Relaxed structures from a DFT study of randomly placed interstitial N atoms in MoSi2 (I4/mmm); 5.8 per 100 lattice sites

They can include metastable forms, forms that only their symmetry keeps from distorting, and reference structures, such as a clean host or a free molecule. Many lattices were held, and may come from another functional. Learned potentials proposed many of the starting structures, and made any amorphous part.

A periodic cell (63 Mo, 11 N and 126 Si atoms), relaxed in PBEsol with the lattice free:
200
Lattice="-11.2328 4.8403 3.96 6.44 9.6668 7.9992 1.5707 8.0715 -11.985" pbc="T T T"
Si 1.509 8.114 -9.391
Mo -3.275 9.722 -8.445
Mo -0.164 6.481 -8.28
Mo -0.09 9.687 -8.072
Mo 3.066 9.67 -7.991
Mo -3.474 12.814 -7.919
Mo 0.222 12.903 -7.915
N -1.969 9.634 -6.856
N -4.589 9.707 -6.905
N 1.15 6.479 -6.75
Si -1.52 7.848 -6.675
Si -8.104 11.305 -6.747
Si -1.356 11.387 -6.666
Si 1.634 11.306 -6.635
Si -5.151 11.402 -6.634
Si -4.988 14.453 -6.643
Si -1.495 14.47 -6.607
Si 1.617 8.244 -6.547
Si -3.161 12.57 -5.632
Si -3.179 9.395 -5.44
Si -3.216 6.448 -5.333
Si -6.61 12.936 -5.318
Si 0.098 12.937 -5.31
Si 3.21 12.906 -5.298
Si 6.409 16.004 -5.284
Si -3.255 16.089 -5.271
Si 0.026 16.117 -5.297
Si 3.223 16.094 -5.33
Si 0.13 6.427 -5.155
Si -6.628 9.67 -5.233
Si 0.112 9.68 -5.168
Si 3.239 9.723 -5.236
N -3.292 11.028 -4.853
N -3.287 13.713 -4.388
Mo -4.883 8.014 -4.089
Mo -1.506 7.994 -4.071
Mo -1.578 4.884 -4.023
Mo -8.241 11.316 -4.029
Mo 1.665 11.304 -3.967
Mo 4.8 11.314 -3.974
Mo -1.407 14.527 -3.962
Mo 1.659 14.53 -3.991
Mo 4.797 14.483 -4.014
Mo -5.13 14.553 -4.001
Mo -4.842 17.703 -3.994
Mo -1.637 17.709 -3.984
Mo 1.675 8.096 -3.916
Mo -5.213 11.276 -3.916
Mo -1.351 11.282 -3.891
Si -3.263 9.938 -3.018
Si -3.201 6.44 -2.752
Si -3.22 12.912 -2.813
Si 6.388 16.132 -2.787
Si 0.007 3.252 -2.693
Si 0.077 12.944 -2.65
Si 3.211 12.909 -2.673
Si -6.55 12.955 -2.654
Si -3.241 16.101 -2.69
Si 0.012 16.149 -2.693
Si 3.213 16.123 -2.745
Si -6.477 16.174 -2.683
Si 0.052 6.445 -2.633
Si -9.572 9.541 -2.605
Si -6.442 9.582 -2.635
Si 0.011 9.621 -2.608
Si 3.229 9.717 -2.629
N -3.223 8.971 -1.57
Si 1.605 17.7 -1.453
Si 4.766 17.735 -1.496
Si -4.831 4.849 -1.384
Si -1.591 4.863 -1.357
Si -4.761 8.032 -1.404
Si -1.656 8.05 -1.373
Si -4.951 11.34 -1.403
Si -1.462 11.328 -1.376
Si -4.824 14.526 -1.366
Si -1.61 14.519 -1.365
Si 4.795 14.494 -1.383
Si -4.823 17.724 -1.358
Si -1.616 17.718 -1.365
Si -1.629 20.932 -1.375
Si 1.651 4.846 -1.306
Si -8 8.048 -1.299
Si 1.647 8.08 -1.279
Si 1.622 11.3 -1.29
Si 4.81 11.33 -1.289
Si 1.623 14.541 -1.338
Si -7.948 11.286 -1.212
N -3.206 11.351 -0.952
Mo -6.454 6.448 -0.063
Mo -0.005 19.336 -0.088
Mo 0.04 3.247 -0.029
Mo -3.216 3.275 -0.049
Mo -3.184 6.392 0.015
Mo 0.05 6.471 -0.019
Mo -9.556 9.652 0.014
Mo -6.38 9.669 0.007
Mo 0.03 9.674 -0.002
Mo 3.22 9.699 0.003
Mo -6.407 12.944 -0.011
Mo 0.017 12.932 0.005
Mo 3.2 12.954 -0.015
Mo 6.437 12.965 0.005
Mo -3.228 16.176 -0.037
Mo 0.02 16.167 -0.039
Mo 3.194 16.168 -0.043
Mo -3.182 19.328 -0.028
Mo -3.221 13.1 0.109
Mo -3.171 9.751 0.346
Si -1.595 1.637 1.228
Si -4.938 4.838 1.156
Si -8.075 4.85 1.236
Si -1.467 4.868 1.221
Si -4.814 7.978 1.214
Si -1.608 14.659 1.218
Si 1.629 4.853 1.299
Si -8.018 8.014 1.29
Si -1.532 8.065 1.312
Si 1.646 8.069 1.314
Si -7.982 11.329 1.329
Si 1.62 11.281 1.302
Si 4.814 11.349 1.312
Si -4.827 11.426 1.346
Si 4.827 14.549 1.257
Si -4.852 14.621 1.298
Si 1.624 14.578 1.26
Si 1.537 17.588 1.336
Si -4.829 17.743 1.265
Si -1.604 17.728 1.266
Si -1.498 11.314 1.396
Si -3.237 3.24 2.47
Si -6.477 3.282 2.52
Si 0.01 3.234 2.636
Si -6.426 6.442 2.643
Si -9.637 6.494 2.626
Si -3.188 6.548 2.588
Si -6.5 9.662 2.602
Si 3.266 9.694 2.636
Si 0.139 12.972 2.59
Si 3.204 12.951 2.628
Si -3.344 13.058 2.629
Si -3.249 19.312 2.599
Si 3.236 6.411 2.656
Si 0.044 6.467 2.666
Si 0.031 9.66 2.699
Si -6.412 12.949 2.69
Si 6.439 12.939 2.655
Si -0.034 16.112 2.659
Si -3.24 16.164 2.654
Si -3.155 9.625 2.77
N -1.618 12.627 2.912
N -3.216 4.875 3.139
N -4.859 9.565 3.229
Mo -8.118 4.826 3.893
Mo 4.821 11.513 3.857
Mo 1.643 4.844 3.969
Mo -1.576 7.988 3.993
Mo -8.008 8.057 3.954
Mo 1.661 8.073 3.988
Mo -7.978 11.27 3.957
Mo 1.619 11.304 3.968
Mo -4.793 11.485 4.045
Mo 1.587 14.515 3.956
Mo -4.817 14.609 3.963
Mo -1.615 14.596 4.005
Mo -1.632 17.725 3.988
Mo -4.812 7.766 4.207
Mo -1.618 11.03 4.179
N 4.84 9.708 4.832
Si -9.656 6.461 5.233
Si 3.222 6.421 5.298
Si 0.085 6.462 5.324
Si -6.381 9.634 5.331
Si 0.06 9.626 5.324
Si 3.152 9.673 5.344
Si -6.395 12.913 5.311
Si -3.204 12.905 5.344
Si -0.039 12.874 5.299
Si 3.216 12.927 5.267
Si -3.222 16.129 5.294
Si -0.012 16.101 5.287
Si -3.25 9.583 5.412
Si -8.065 8.091 6.647
Si -4.805 11.241 6.636
Si 1.61 11.321 6.61
Si -4.847 14.54 6.616
Si -1.642 14.515 6.623
Si -1.621 11.229 6.674
Si 4.836 11.41 6.693
Mo 0.033 9.646 7.938
Mo 3.237 9.685 7.881
Mo 6.42 9.673 7.939
Mo -6.406 12.702 7.875
Mo -0.043 12.907 7.901
Mo -3.231 12.913 7.974
Mo -3.226 16.136 7.965
Si 1.587 11.299 9.098
Si -1.617 11.269 9.226
Si -4.792 11.255 9.262
Si -4.711 14.509 9.334

A periodic cell (63 Mo, 11 N and 126 Si atoms), relaxed in PBEsol with the lattice free:
200
Lattice="-11.3469 4.7959 4.0179 6.5132 9.6231 8.0838 -1.6329 7.8902 -11.962" pbc="T T T"
Si -3.138 9.425 -10.643
Si -1.56 7.868 -9.309
Mo -3.195 9.349 -8.122
Mo -6.468 9.452 -8.019
Mo -0.014 9.529 -7.933
Mo -0.012 12.723 -7.891
Si -4.872 7.829 -6.814
Si -1.617 7.902 -6.674
N -3.191 10.859 -6.74
Si -8.083 11.13 -6.684
N -6.519 13.86 -6.691
Si -11.326 11.043 -6.626
Si -4.997 11.095 -6.638
Si -1.416 11.216 -6.516
Si -8.279 14.344 -6.499
Si -4.738 14.32 -6.479
Si -6.683 9.4 -5.502
Si -3.142 9.519 -5.405
Si -3.242 6.349 -5.321
Si 0.005 6.348 -5.294
Si -9.705 9.566 -5.301
Si -9.757 12.705 -5.271
Si 0.016 9.52 -5.248
N -4.914 9.819 -5.178
Si 0.057 12.792 -5.194
Si -9.785 15.944 -5.2
Si -3.24 15.933 -5.182
Si 3.298 15.875 -5.227
Si -6.481 12.812 -5.11
Si -3.204 12.839 -5.09
Si -6.494 15.981 -5.119
Mo -8.149 7.908 -4.068
Mo -8.122 11.17 -4.051
Mo -1.639 4.773 -4.026
Mo -4.856 7.941 -3.952
Mo -1.655 7.978 -4.011
Mo -11.331 11.142 -3.938
Mo 1.626 11.119 -3.919
Mo -1.577 11.185 -3.944
Mo -8.188 14.335 -3.902
Mo 1.646 14.343 -3.936
Mo -4.84 14.382 -3.888
Mo -1.576 14.378 -3.912
Mo -8.147 17.5 -3.894
Mo -1.755 17.521 -3.864
Mo -4.852 11.312 -3.791
Mo 1.908 17.484 -3.805
Si -6.521 9.559 -2.979
Si -0.025 3.172 -2.681
Si -6.568 6.406 -2.69
Si -3.209 6.364 -2.684
Si -0.125 6.362 -2.723
Si -9.753 9.556 -2.678
Si -3.101 9.61 -2.689
Si -0.031 9.548 -2.64
Si -9.745 12.715 -2.631
Si -6.574 12.737 -2.566
Si -3.202 12.772 -2.552
Si 0.027 12.759 -2.587
Si -9.746 15.917 -2.584
Si -6.54 15.902 -2.633
Si -3.217 15.917 -2.569
Si 0.038 15.98 -2.57
Si 3.292 15.89 -2.525
Si 3.004 12.745 -2.446
Si -4.894 4.826 -1.401
Si -4.861 7.815 -1.373
N -7.243 9.532 -1.419
Si -1.602 4.779 -1.313
Si -11.338 7.981 -1.281
Si -8.16 7.971 -1.336
Si -1.651 7.982 -1.254
Si 1.615 8.057 -1.332
Si -8.159 11.107 -1.292
Si -4.884 11.318 -1.308
Si -8.164 14.306 -1.261
Si -4.878 14.334 -1.281
Si -4.858 17.423 -1.318
Si -8.163 17.495 -1.252
Si -1.613 17.512 -1.258
Si 1.681 17.509 -1.276
Si 1.61 11.092 -1.24
Si -1.613 11.205 -1.239
Si -1.599 14.326 -1.248
Si 1.633 14.406 -1.212
N -4.825 9.556 -0.975
N 1.627 6.375 -0.799
N -4.891 19.105 -0.763
Mo -6.519 15.811 -0.14
Mo 0.069 3.206 0
Mo -9.712 6.4 0.029
Mo -6.474 6.371 -0.021
Mo -3.276 6.359 -0.011
Mo 3.228 9.559 0.042
Mo -3.43 12.773 0.027
Mo 0.209 12.755 -0.028
Mo -2.951 3.149 0.105
Mo -9.791 9.578 0.12
Mo -0.017 9.559 0.087
Mo -9.749 12.738 0.107
Mo -6.517 12.731 0.053
Mo -0.026 15.896 0.106
Mo 3.278 15.927 0.116
Mo -3.298 15.953 0.117
Mo -6.384 22.224 0.093
Mo -0.197 6.397 0.155
Mo -3.171 9.589 0.21
Mo 3.224 12.799 0.18
Mo -3.032 19.143 0.162
Mo -6.634 18.996 0.303
Mo -6.306 9.54 0.409
N -1.589 12.779 0.949
Si -4.826 4.692 1.27
Si -8.099 4.793 1.292
Si -7.988 11.16 1.333
Si -1.577 4.775 1.397
Si 1.627 4.847 1.377
Si -8.064 7.968 1.359
Si -1.645 7.972 1.424
Si 1.613 7.95 1.414
Si 1.635 11.162 1.393
Si -8.077 14.334 1.368
Si -4.929 14.373 1.391
Si 1.625 14.376 1.426
Si 4.873 14.368 1.447
N -6.602 17.064 1.423
Si -1.645 17.47 1.368
Si -4.826 7.853 1.46
Si -1.639 11.11 1.512
Si -4.856 11.237 1.511
Si -1.65 14.46 1.486
Si -4.778 17.652 1.534
Si -3.209 3.108 2.6
Si -6.476 3.165 2.583
Si 0.066 3.195 2.681
Si -6.506 6.336 2.687
Si -3.197 6.32 2.695
Si -9.712 6.385 2.709
Si -0.007 6.387 2.739
Si 3.261 6.428 2.735
Si -9.732 9.489 2.656
Si 3.244 9.595 2.746
Si -3.284 9.545 2.817
Si 0.027 9.573 2.753
Si -6.501 12.776 2.781
Si 0.112 12.798 2.82
Si 3.239 12.795 2.778
Si -3.317 15.97 2.776
Si 0.027 15.971 2.766
Si -6.454 9.547 2.876
Si -3.376 12.805 2.854
Si -6.517 16.037 2.949
Si -6.461 19.212 2.91
Mo -4.839 4.626 3.782
Mo -8.092 4.8 4.007
Mo -1.613 4.814 4.042
Mo -1.656 11.2 4.032
Mo 4.924 11.197 4.041
Mo -4.843 7.889 4.102
Mo -1.661 7.948 4.071
Mo -8.098 7.981 4.06
Mo 1.631 8.022 4.092
Mo -4.852 11.161 4.134
Mo 1.622 11.19 4.092
Mo -4.908 14.418 4.102
Mo -1.674 14.406 4.05
Mo 1.635 14.417 4.125
Mo -7.916 11.192 4.214
Mo -4.824 17.606 4.156
Si -9.716 6.383 5.317
Si -0.145 9.56 5.263
Si 3.383 9.608 5.328
Si -0.163 12.85 5.297
Si 3.382 12.78 5.345
Si 0.003 6.414 5.372
Si 3.284 6.442 5.353
Si -6.484 9.57 5.445
Si -3.251 9.576 5.401
Si -6.469 12.81 5.437
Si -3.259 12.814 5.405
Si -3.263 15.998 5.406
Si -6.483 16.029 5.466
Si 1.347 11.21 6.492
Si 1.648 7.972 6.66
Si -1.677 11.212 6.72
Si 4.939 11.19 6.742
Si -4.848 11.21 6.758
Si -4.84 14.409 6.769
Si -1.643 14.436 6.767
N 1.751 9.669 7.19
N 1.795 12.74 7.206
Mo -6.459 12.816 8.049
Mo -0.131 12.81 8.034
Mo -3.248 9.636 8.08
Mo -3.258 12.823 8.079
Si -4.939 11.213 9.292
Si -1.522 11.235 9.336
Si 1.721 11.192 9.394
Si -4.842 14.415 9.382
Si -3.186 12.899 10.661

A periodic cell (63 Mo, 11 N and 126 Si atoms), relaxed in PBEsol with the lattice free:
200
Lattice="-4.8276 -4.802 11.9888 -9.5994 9.7301 0.0755 -6.3516 -9.7431 -8.0156" pbc="T T T"
Si -7.948 -8.302 -6.749
Si -11.095 -4.838 -6.666
Si -14.322 -1.644 -6.697
Si -9.635 -6.48 -5.384
Si -6.305 -6.517 -5.425
Si -15.917 0 -5.353
Si -12.697 -3.251 -5.329
Si -9.566 -3.191 -5.329
Si -12.774 0.006 -5.307
N -7.969 -6.574 -4.842
Mo -4.845 -4.888 -4.078
Mo -11.142 -8.097 -3.978
Mo -11.106 -4.835 -3.977
Mo -14.292 -1.694 -4.033
Mo -11.137 -1.595 -4.016
Mo -7.99 -1.56 -4.037
Mo -14.422 1.592 -3.992
Mo -7.992 -4.685 -3.93
Mo -7.951 -8.371 -3.81
Mo -11.395 1.623 -3.803
Si -15.912 -3.311 -2.815
Si -3.21 -3.303 -2.763
Si -15.911 -0.195 -2.78
Si -6.424 -6.497 -2.683
Si -12.726 -6.441 -2.685
Si -12.699 -3.261 -2.715
Si -9.554 -3.187 -2.665
Si -6.39 -3.23 -2.691
Si -12.766 -0.143 -2.717
Si -12.824 3.351 -2.681
Si -9.5 -6.484 -2.631
Si -9.567 0.039 -2.644
Si -6.367 -0.026 -2.649
Si -9.553 3.225 -2.613
Si -9.663 -9.619 -2.505
Si -4.85 -4.923 -1.412
Si -14.345 -4.812 -1.371
Si -14.254 -1.727 -1.399
Si -4.811 -1.682 -1.417
Si -1.565 -1.712 -1.385
Si -14.502 1.555 -1.359
Si -7.968 -8.149 -1.277
Si -11.198 -8.041 -1.259
Si -7.959 -4.851 -1.343
Si -11.108 -4.836 -1.325
Si -11.156 -1.603 -1.288
Si -7.999 -1.614 -1.343
N -16.182 -1.239 -1.262
Si -11.152 1.632 -1.328
Si -7.943 1.595 -1.307
Si -11.16 4.825 -1.305
Si -7.965 4.902 -1.295
Si -4.807 1.442 -1.244
Si -8.309 -11.293 -1.118
N -12.837 1.582 -0.772
Mo -3.225 -3.401 -0.229
Mo -6.357 -6.673 -0.084
Mo -12.727 -3.288 -0.053
Mo -6.379 -3.116 -0.089
Mo -6.379 -0.209 -0.06
Mo -6.33 3.462 -0.064
Mo -9.544 -6.46 0.041
Mo -12.741 -6.425 -0.037
Mo -15.989 -6.332 -0.042
Mo -16.028 -3.15 -0.036
Mo -9.551 -3.22 0.043
Mo -3.203 -0.153 -0.012
Mo -9.588 0.031 0.049
Mo -9.576 3.23 0.047
Mo -9.577 6.461 0.01
Mo -12.826 -9.676 0.054
Mo -9.666 -9.666 0.082
Mo -3.217 2.946 0.133
Mo -12.804 -0.234 0.181
Mo -12.829 3.422 0.161
Mo -15.99 0.087 0.327
N -6.405 1.641 0.914
N -6.401 -4.895 0.962
Si -14.392 -7.883 1.234
Si -14.367 -4.849 1.179
N -3.254 -1.993 1.214
Si -11.211 -7.995 1.33
Si -11.124 -4.858 1.283
Si -17.615 -4.825 1.299
Si -14.388 -1.665 1.306
Si -1.426 -1.638 1.285
Si -11.176 4.865 1.348
Si -7.954 4.868 1.321
Si -11.234 -11.345 1.352
Si -7.983 -8.066 1.402
Si -8.091 -4.835 1.428
Si -4.704 -4.8 1.421
Si -11.142 -1.607 1.366
Si -8.006 -1.609 1.361
Si -11.219 1.637 1.4
Si -8.091 1.633 1.429
Si -4.997 -1.591 1.473
Si -17.666 -1.531 1.472
Si -4.732 1.509 1.46
Si -14.353 1.657 1.48
Si -12.714 -9.632 2.603
Si -12.597 -3.262 2.6
Si -16.154 -3.242 2.611
Si -9.545 6.44 2.627
Si -9.634 -9.659 2.717
Si -9.58 -6.472 2.714
Si -16.007 -6.36 2.656
Si -12.776 -6.371 2.658
Si -19.232 -3.191 2.739
Si -9.563 -3.186 2.73
Si -3.179 -3.209 2.717
Si -9.597 0.026 2.74
Si -9.591 3.291 2.712
Si -6.389 -6.563 2.794
N -14.375 -2.781 2.781
Si -12.792 0.026 2.77
Si -15.967 0.066 2.847
Si -3.176 0.068 2.81
Si -12.799 3.248 2.751
Si -6.36 3.378 2.782
Si -6.4 -3.124 2.863
Si -6.401 -0.044 2.886
N -14.395 -9.762 3.127
Mo -11.023 8.071 3.79
Mo -11.236 -11.3 3.985
Mo -8.036 -8.077 4.045
Mo -17.569 -7.989 4.008
Mo -11.229 -8.036 3.961
Mo -14.401 -7.794 4.021
Mo -17.595 -4.796 3.977
Mo -11.167 -4.827 3.971
Mo -7.988 -4.839 4.005
Mo -4.803 -4.78 4.013
Mo -14.382 -4.664 4.017
Mo -17.623 -1.574 4.033
Mo -11.163 -1.587 4.009
Mo -11.184 1.686 4.042
Mo -7.977 1.68 4.011
Mo -11.222 4.908 4.041
Mo -7.982 4.885 4.006
Mo -8.001 -1.579 4.082
Mo -14.371 1.673 4.145
Mo -4.766 -1.565 4.17
Mo -14.389 -1.445 4.287
Si -9.649 -9.654 5.291
Si -12.852 -9.537 5.262
Si -6.397 -6.461 5.332
Si -16.005 -6.356 5.309
Si -12.765 -6.367 5.301
Si -9.598 -6.446 5.312
Si -19.195 -3.213 5.326
Si -16.135 -3.152 5.318
Si -12.616 -3.166 5.311
N -2.73 -1.666 5.258
Si -9.61 3.311 5.308
Si -3.288 -3.384 5.443
Si -9.587 -3.217 5.358
Si -6.424 -3.23 5.39
Si -16.04 0.052 5.428
Si -12.733 0.065 5.397
Si -9.607 0.101 5.353
Si -6.441 0.074 5.409
Si -12.8 3.288 5.367
Si -14.37 -4.852 6.609
Si -8.03 -8.075 6.668
Si -11.228 -8.026 6.657
Si -8.011 -4.865 6.666
Si -4.87 -4.86 6.714
Si -11.188 -4.832 6.667
Si -17.648 -1.559 6.729
Si -11.128 -1.528 6.708
Si -8.093 -1.545 6.707
Si -14.36 -1.447 6.731
Si -11.222 1.73 6.679
Si -8.006 1.746 6.657
Si -11.224 4.944 6.697
Si -4.966 -1.567 6.835
Si -14.395 1.666 6.753
N -14.438 -3.167 7.17
Mo -9.568 -3.358 7.927
Mo -9.601 0.341 7.919
Mo -9.603 -6.461 7.961
Mo -6.419 -6.468 7.98
Mo -6.434 -3.248 8.026
Mo -16.001 0.045 8.029
Mo -12.825 3.317 8.026
Mo -12.582 -3.164 8.105
Mo -3.281 -3.23 8.057
Mo -12.768 0.074 8.055
N -9.552 -1.459 8.934
Si -8.022 -4.876 9.308
Si -4.85 -4.865 9.304
Si -14.4 1.646 9.33
Si -11.23 1.766 9.299
Si -7.902 -1.75 9.408
Si -11.232 -1.571 9.461
Si -9.697 0.276 10.624
Si -6.432 -3.293 10.704
Si -12.822 3.295 10.7
Mo -14.398 4.882 12.004
